Relaxed structures from a DFT study of the aqueous cleavage of the Si-N bond of Si(OPO(OH)2)(OH)2-NHSiH3 (a cluster model of nitride in phosphoric acid) by HF with H3O⁺; 3 further explicit waters, its parts already together

They can include metastable forms and fragments. Learned potentials proposed many of the starting structures.

The reactants' complex (1 F, 18 H, 1 N, 10 O, 1 P and 2 Si atoms, charge +1, singlet), relaxed in B3LYP-D4 in a continuum of water:
33
pbc="F F F"
O -1.419 -0.778 -2.546
P -1.946 -0.265 -1.24
O -2.604 -1.253 -0.307
O -2.913 0.952 -1.512
O -0.707 0.397 -0.461
Si -0.104 0.507 1.043
O 0.404 -0.878 1.673
O -1.055 1.318 2.051
N 1.395 1.502 0.782
Si 2.709 1.416 2.074
F -1.844 -3.503 -0.019
O 0.757 -2.88 -0.055
O 0.98 -1.594 -2.308
O -3.318 2.193 0.848
O 2.419 0.516 -1.676
H -2.179 -2.532 -0.152
H -3.168 1.446 -0.681
H 0.624 -1.653 1.083
H -1.901 1.704 1.697
H 1.818 1.197 -0.134
H 3.417 0.15 1.823
H 3.554 2.603 1.855
H 2.008 1.442 3.37
H -0.147 -3.279 -0.043
H 0.945 -2.145 -1.453
H 3.365 0.3 -1.62
H 1.383 -3.597 0.131
H 1.549 -0.782 -2.103
H 0.012 -1.261 -2.47
H -3.393 3.159 0.779
H -4.127 1.907 1.306
H 1.13 2.487 0.626
H 2.357 1.203 -2.362

The products' complex (1 F, 18 H, 1 N, 10 O, 1 P and 2 Si atoms, charge +1, singlet), relaxed in B3LYP-D4 in a continuum of water:
33
pbc="F F F"
O -1.426 2.39 0.335
P -0.025 1.931 0.484
O 0.374 1.395 1.891
O 1.002 3.046 0.141
O 0.236 0.734 -0.535
Si 1.174 -0.547 -0.888
O 2.661 -0.305 -0.331
O 0.412 -1.862 -0.317
N -3.201 0.438 -0.542
Si -3.077 0.194 -2.347
F 1.198 -0.633 -2.488
O 3.449 2.3 0.23
O 4.518 -2.12 -0.253
O -2.074 -1.696 0.899
O -1.206 -0.235 3.021
H -0.285 0.738 2.352
H 2 2.798 0.207
H 3.369 -1.026 -0.312
H 0.813 -2.744 -0.368
H -2.583 1.221 -0.206
H -3.296 1.519 -2.955
H -4.131 -0.775 -2.701
H -1.724 -0.33 -2.589
H 4.749 -2.462 -1.132
H -4.157 0.658 -0.234
H 3.829 2.37 1.12
H 3.329 1.336 0.072
H 4.256 -2.903 0.258
H -2.892 -0.412 -0.008
H -1.222 -1.884 0.447
H -2.515 -2.552 1.013
H -1.958 0.226 3.426
H -1.596 -0.806 2.31

An intermediate (1 F, 18 H, 1 N, 10 O, 1 P and 2 Si atoms, charge +1, singlet), relaxed in B3LYP-D4 in a continuum of water:
33
pbc="F F F"
O 0.392 -0.669 -2.123
P -0.846 0.155 -2.028
O -1.111 0.863 -3.406
O -2.146 -0.655 -1.725
O -0.732 1.292 -0.975
Si -0.122 1.549 0.589
O 0.149 0.222 1.539
O 0.39 3.086 0.928
N 1.699 1.263 -0.136
Si 2.404 2.559 -1.183
F -1.675 1.808 1.191
O 1.845 -1.861 1.415
O -1.969 -1.126 2.615
O 0.543 -2.728 -0.565
O -1.941 -2.389 0.212
H -1.858 1.487 -3.441
H -2.109 -1.316 -0.955
H -0.632 -0.15 2.015
H -0.277 3.669 1.321
H 2.325 1.097 0.662
H 1.319 3.141 -1.993
H 3.406 1.907 -2.055
H 3.048 3.549 -0.301
H -2.781 -0.635 2.82
H 1.687 0.37 -0.649
H -2.573 -3.124 0.191
H 1.143 -2.422 0.234
H -2.006 -1.98 1.115
H 2.749 -1.581 1.201
H 0.553 -1.961 -1.233
H -1.79 -1.668 3.401
H -0.405 -2.73 -0.215
H 1.321 -1.025 1.532
